Relaxed surfaces of TlTe13In6Cu3Si (P1)

Miller indices refer to the conventional cell with roughly a = 9.4 Å, b = 9.7 Å, c = 9.9 Å, alpha = 72.7°, beta = 71.8°, gamma = 73.5°. A slab's termination, or an adsorbate's site, needn't be the most stable one. Unless it was free, the lattice is the bulk crystal's, which may come from another functional.

A (110) slab (6 Cu, 12 In, 2 Si, 26 Te and 2 Tl atoms), relaxed in r2SCAN with the first 20 atoms held:
48
Lattice="9.8819 0 0 0.058 11.5181 0 0 0 28.4003" pbc="T T F"
In 0.821 1.709 11.444
Te 6.841 10.3 11.486
In 5.888 7.691 11.639
Te 1.683 4.396 11.909
Cu 4.824 0.068 12.536
Te 1.06 8.322 12.716
Te 5.942 2.452 12.867
In 8.892 10.212 13.402
In 3.934 4.204 13.614
Te 9.811 1.232 14.072
Te 4.896 6.801 14.071
Tl 7.837 4.983 14.328
Cu 2.88 8.423 14.562
Te 3.725 10.823 14.676
Cu 1.953 0.917 15.663
Te 7.783 8.916 15.699
Te 2.857 3.329 16.099
In 5.722 10.718 16.532
Te 1.795 7.237 16.578
Te 6.748 1.883 16.729
Te 0.991 5.481 7.271
Te 4.909 3.61 8.367
Tl 5.524 0.354 8.543
Cu 9.485 4.119 8.738
Te 0.094 9.282 8.839
Cu 9.54 6.735 9.042
In 2.773 5.139 9.339
Te 8.748 1.85 9.406
Te 3.86 7.842 9.628
In 6.755 3.615 10.429
Si 1.849 9.264 10.494
Te 2.974 0.04 10.683
Te 8.066 6.018 11.002
In 9.899 9.104 17.621
Si 4.825 3.295 17.687
Te 5.884 5.639 17.661
Te 1.059 0.098 17.996
Te 9.589 4.194 18.59
In 3.742 7.289 18.59
In 8.725 1.55 18.864
Cu 7.898 5.967 19.097
Te 4.592 9.975 19.056
Te 4.077 2.426 19.894
In 2.096 4.37 19.923
Te 8.939 7.987 20.118
In 7.104 9.988 20.261
Te 2.828 6.679 21.142
Te 7.623 0.895 21.318

A (110) slab (12 Cu, 24 In, 4 Si, 52 Te and 4 Tl atoms), relaxed in r2SCAN with the first 34 atoms held:
96
Lattice="11.5183 0 0 -0.0995 19.7636 0 0 0 28.6564" pbc="T T F"
Te 10.385 1.265 11.675
Te 10.336 11.146 11.675
Cu 6.023 7.983 12.302
Cu 5.974 17.865 12.302
Te 2.79 1.907 12.482
Te 2.74 11.788 12.482
Te 8.413 6.877 12.633
Te 8.364 16.759 12.633
In 4.67 3.966 13.168
In 4.62 13.848 13.168
In 10.155 8.894 13.38
In 10.105 18.776 13.38
Te 7.213 3.003 13.838
Te 1.239 7.946 13.837
Te 7.163 12.884 13.838
Te 1.189 17.827 13.837
Tl 10.954 4.995 14.094
Tl 10.905 14.876 14.094
Cu 2.9 0.088 14.328
Cu 2.85 9.969 14.328
Te 5.255 9.136 14.442
Te 5.205 19.018 14.442
Cu 6.908 0.977 15.429
Cu 6.858 10.859 15.429
Te 3.369 5.069 15.465
Te 3.319 14.951 15.465
Te 9.324 0.085 15.865
Te 9.274 9.967 15.865
Te 1.709 1.166 16.344
In 5.16 7.139 16.298
Te 1.659 11.048 16.344
In 5.11 17.021 16.298
Te 7.849 6.069 16.495
Te 7.799 15.95 16.495
Te 11.426 11.985 7.231
Te 10.605 2.634 7.765
Te 9.538 7.971 8.141
Te 9.406 17.93 8.064
Te 3.545 2.835 8.49
Te 3.764 12.782 8.653
Cu 1.285 13.239 8.937
Cu 10.309 13.466 8.896
Cu 1.126 3.338 8.993
Te 8.292 3.779 9.013
In 11.11 9.996 9.135
Te 7.819 13.887 9.148
In 11.016 0.148 9.174
Te 2.334 9.039 9.345
Te 2.145 18.978 9.313
In 9.378 16.069 10.094
Si 3.723 1.142 10.241
In 9.632 6.141 10.167
Si 3.775 10.984 10.301
Te 5.898 19.689 10.327
Te 6.039 9.79 10.394
Te 0.339 14.772 10.783
Te 0.508 4.884 10.93
In 7.686 1.983 11.24
In 7.643 11.968 11.21
Te 4.699 15.907 11.244
Te 4.804 5.99 11.256
In 2.098 16.94 11.326
In 2.214 7.065 11.36
In 3.527 2.992 17.349
Te 0.103 6.943 17.413
Si 9.272 8.005 17.448
In 3.449 12.932 17.424
Si 9.187 17.883 17.436
Te 0.013 16.871 17.584
Te 6.077 1.951 17.731
Te 5.971 11.767 17.776
Te 10.214 3.232 18.286
In 1.744 9.086 18.308
Te 10.105 13.113 18.262
In 1.932 18.891 18.306
In 7.608 4.131 18.646
In 7.441 13.993 18.675
Te 4.447 8.26 18.849
Cu 0.413 4.934 18.856
Cu 0.316 14.765 18.925
Te 4.516 17.952 18.872
In 10.759 0.714 19.384
Te 8.204 18.893 19.563
Te 8.483 8.749 19.693
In 10.396 10.787 19.652
Te 2.553 14.086 19.829
Te 2.461 3.935 19.895
In 4.472 5.766 20.059
Cu 7.751 16.737 20.595
Tl 4.759 1.103 20.692
Te 1.451 0.044 20.916
Te 1.158 9.926 20.916
Tl 4.254 11.618 20.901
Te 6.829 5.01 21.167
Te 6.794 14.634 21.292
In 4.019 16.233 21.445

A (110) slab (12 Cu, 24 In, 4 Si, 52 Te and 4 Tl atoms), relaxed in r2SCAN with the first 34 atoms held:
96
Lattice="11.5183 0 0 -0.0995 19.7636 0 0 0 28.6564" pbc="T T F"
Te 10.385 1.265 11.675
Te 10.336 11.146 11.675
Cu 6.023 7.983 12.302
Cu 5.974 17.865 12.302
Te 2.79 1.907 12.482
Te 2.74 11.788 12.482
Te 8.413 6.877 12.633
Te 8.364 16.759 12.633
In 4.67 3.966 13.168
In 4.62 13.848 13.168
In 10.155 8.894 13.38
In 10.105 18.776 13.38
Te 7.213 3.003 13.838
Te 1.239 7.946 13.837
Te 7.163 12.884 13.838
Te 1.189 17.827 13.837
Tl 10.954 4.995 14.094
Tl 10.905 14.876 14.094
Cu 2.9 0.088 14.328
Cu 2.85 9.969 14.328
Te 5.255 9.136 14.442
Te 5.205 19.018 14.442
Cu 6.908 0.977 15.429
Cu 6.858 10.859 15.429
Te 3.369 5.069 15.465
Te 3.319 14.951 15.465
Te 9.324 0.085 15.865
Te 9.274 9.967 15.865
Te 1.709 1.166 16.344
In 5.16 7.139 16.298
Te 1.659 11.048 16.344
In 5.11 17.021 16.298
Te 7.849 6.069 16.495
Te 7.799 15.95 16.495
Te 11.407 11.962 7.207
Te 10.605 2.633 7.769
Te 9.529 7.968 8.144
Te 9.399 17.931 8.071
Te 3.545 2.831 8.494
Te 3.734 12.777 8.648
Cu 1.245 13.227 8.922
Cu 10.258 13.429 8.855
Cu 1.126 3.336 8.997
Te 8.289 3.775 9.012
In 11.105 9.993 9.131
In 11.017 0.144 9.175
Te 7.796 13.906 9.162
Te 2.331 9.036 9.347
Te 2.144 18.971 9.319
In 9.392 16.063 10.096
Si 3.723 1.135 10.243
In 9.63 6.136 10.166
Si 3.768 10.986 10.297
Te 5.898 19.684 10.329
Te 6.036 9.793 10.393
Te 0.335 14.763 10.778
Te 0.507 4.881 10.934
In 7.686 1.979 11.239
In 7.643 11.97 11.208
Te 4.802 5.991 11.259
Te 4.697 15.907 11.25
In 2.091 16.923 11.326
In 2.211 7.064 11.359
In 3.525 2.992 17.347
Te 0.102 6.94 17.408
Si 9.272 8.006 17.447
In 3.448 12.934 17.425
Si 9.194 17.878 17.428
Te 0.013 16.852 17.572
Te 6.078 1.954 17.728
Te 5.97 11.767 17.777
Te 10.202 3.235 18.315
In 1.741 9.083 18.305
Te 10.101 13.108 18.269
In 1.889 18.9 18.307
In 7.592 4.144 18.65
In 7.438 13.994 18.678
Cu 0.411 4.938 18.858
Te 4.441 8.252 18.853
Cu 0.315 14.757 18.931
Te 4.463 17.945 18.864
In 10.721 0.752 19.468
Te 8.213 18.884 19.567
Te 8.478 8.743 19.694
In 10.391 10.78 19.654
Te 2.549 14.073 19.837
Te 2.454 3.926 19.895
In 4.458 5.762 20.071
Cu 7.797 16.73 20.613
Tl 4.798 1.076 20.665
Te 1.421 0.02 20.932
Te 1.151 9.913 20.917
Tl 4.244 11.589 20.902
Te 6.813 5.001 21.178
Te 6.782 14.651 21.291
In 3.998 16.234 21.448

A (101) slab (6 Cu, 12 In, 2 Si, 26 Te and 2 Tl atoms), relaxed in r2SCAN with the first 20 atoms held:
48
Lattice="9.7541 0 0 0.2418 11.3692 0 0 0 28.8358" pbc="T T F"
In 1.045 10.965 11.404
Te 6.843 8.068 11.561
Tl 5.011 0.324 11.757
Te 1.878 2.153 11.816
Cu 9.673 3.799 12.456
Te 0.697 6.229 12.48
Cu 8.762 7.942 13.325
Te 4.71 4.404 13.588
Te 9.366 10.405 13.722
In 2.71 6.29 14.32
Te 3.821 8.92 14.516
Te 8.777 2.924 14.749
In 6.743 4.757 15.527
In 1.675 10.453 15.627
Te 7.87 7.276 15.735
Te 2.702 1.654 15.793
Te 6.409 0.129 16.542
Si 0.777 3.094 16.569
In 5.722 8.866 16.619
Te 1.527 5.549 16.863
Te 0.77 2.782 7.24
Te 6.288 8.337 7.434
Te 9.812 7.152 8.419
Te 4.957 1.298 8.471
In 4.481 10.063 8.59
In 9.191 4.487 8.85
In 2.716 2.81 9.218
Te 3.752 5.437 9.185
Si 7.926 8.607 9.327
Te 8.766 10.954 9.417
Cu 1.847 6.803 10.257
Te 3.038 9.116 10.728
Te 7.65 3.431 10.856
In 5.746 5.494 11.128
Cu 4.428 1.569 17.776
Te 5.699 3.88 18.072
Te 1.033 9.325 18.088
In 8.846 11.279 18.458
Te 9.35 2.645 18.743
In 3.626 5.553 18.872
Te 4.848 8.182 19.17
Cu 3.198 10.138 19.186
Tl 9.111 6.45 19.381
In 5.66 11.285 19.661
Te 3.06 1.137 20.099
Cu 1.605 3.269 20.095
Te 7.907 10.755 21.018
Te 2.098 5.437 21.137

A (010) slab (6 Cu, 12 In, 2 Si, 26 Te and 2 Tl atoms), relaxed in r2SCAN with the first 25 atoms held:
48
Lattice="9.4882 0 0 -3.0755 9.3912 0 0 0 32.0902" pbc="T T F"
In 6.386 2.285 11.495
Te 6.578 7.185 11.696
Cu 2.686 4.064 12.103
Te 2.278 9.169 12.409
Te 2 1.718 13.084
In 4.469 7.689 13.432
Te 7.464 3.781 13.662
Te 3.173 5.364 14.275
Tl -1.024 8.031 14.679
In -0.154 2.025 14.858
In 5.283 3.974 15.5
Te 5.303 8.99 15.785
Te 4.418 1.37 16.305
Te 0.868 3.493 17.071
Cu 6.394 0.125 17.467
Te 6.702 5.377 17.488
Te 2.392 7.151 17.84
Si 2.673 2.01 18.053
Te -1.364 9.066 18.6
Cu -1.144 3.785 18.711
In 4.418 5.657 19.083
Te 7.198 1.606 19.381
In 0.691 7.597 19.997
Te 3.441 3.179 20.158
In 9.152 0.145 20.6
Te 1.869 4.331 7.589
Te 7.517 5.681 7.928
Te 3.422 6.754 8.196
Te 2.677 0.056 8.705
Cu 3.043 2.522 8.843
Si -0.237 4.49 9.131
Te 8.435 1.995 9.488
Cu 5.505 6.009 9.529
In 1.493 7.772 10.014
Te 4.492 3.825 10.384
In 0.895 0.397 10.855
Te 0.588 5.406 11.341
Te -0.197 5.038 20.796
Cu 5.478 1.958 21.239
Te 5.103 7.022 21.545
Te 1.697 8.988 22.224
In 7.214 5.403 22.631
Te 0.568 1.583 22.904
Tl 1.887 5.647 23.328
Te 5.828 3.198 23.479
In -0.777 8.93 23.47
In 7.353 0.714 24.366
Te -1.15 6.67 24.918

A (01-1) slab (6 Cu, 12 In, 2 Si, 26 Te and 2 Tl atoms), relaxed in r2SCAN with the first 18 atoms held:
48
Lattice="9.4882 0 0 3.6462 14.6929 0 0 0 26.4913" pbc="T T F"
Tl 8.773 0.771 11.083
Cu 2.811 9.633 11.617
Te 10.657 11.64 11.644
Te 8.722 4.175 11.74
Cu 9.407 6.624 12.423
Te 7.396 8.261 12.377
Te 5.612 0.838 12.546
Te 6.347 12.814 13.02
In 8.373 10.871 13.069
In 6.568 3.317 13.322
Te 4.698 5.436 13.471
Te 3.812 9.325 14.038
Te 1.651 1.906 14.053
Cu 3.628 0.208 14.192
Te 12.08 13.846 14.802
Te 9.894 6.299 14.934
In 2.517 4.448 15.034
In 4.646 11.827 14.989
Te 9.944 5.197 7.573
Te 7.07 1.848 8.338
Te 8.278 9.211 8.323
Te 7.309 13.732 8.701
Cu 9.862 7.287 8.793
Te 5.654 6.389 8.987
In 7.778 4.418 9.118
In 8.795 11.692 9.578
Te 2.588 3.08 9.809
In 4.793 1.351 9.851
Te 4.673 10.284 9.93
Si 6.456 8.619 10.041
In 3.635 5.432 10.797
Te 11.214 7.47 10.902
In 11.187 8.648 15.722
Te 9.032 10.485 15.819
Si 9.421 1.305 15.853
Te 7.623 3.13 15.976
Tl 5.414 7.335 16.549
Te 4.427 0.185 16.623
In 10.091 13.005 16.74
Cu 5.332 2.497 16.808
Te 3.842 4.403 17.483
Te 5.691 11.547 17.609
Cu 5.946 14.036 17.645
Te 0.618 1.106 18.214
Te 2.709 8.195 18.324
In 10.311 4.321 18.395
In 3.162 10.893 18.546
Te 10.824 12.673 19.394
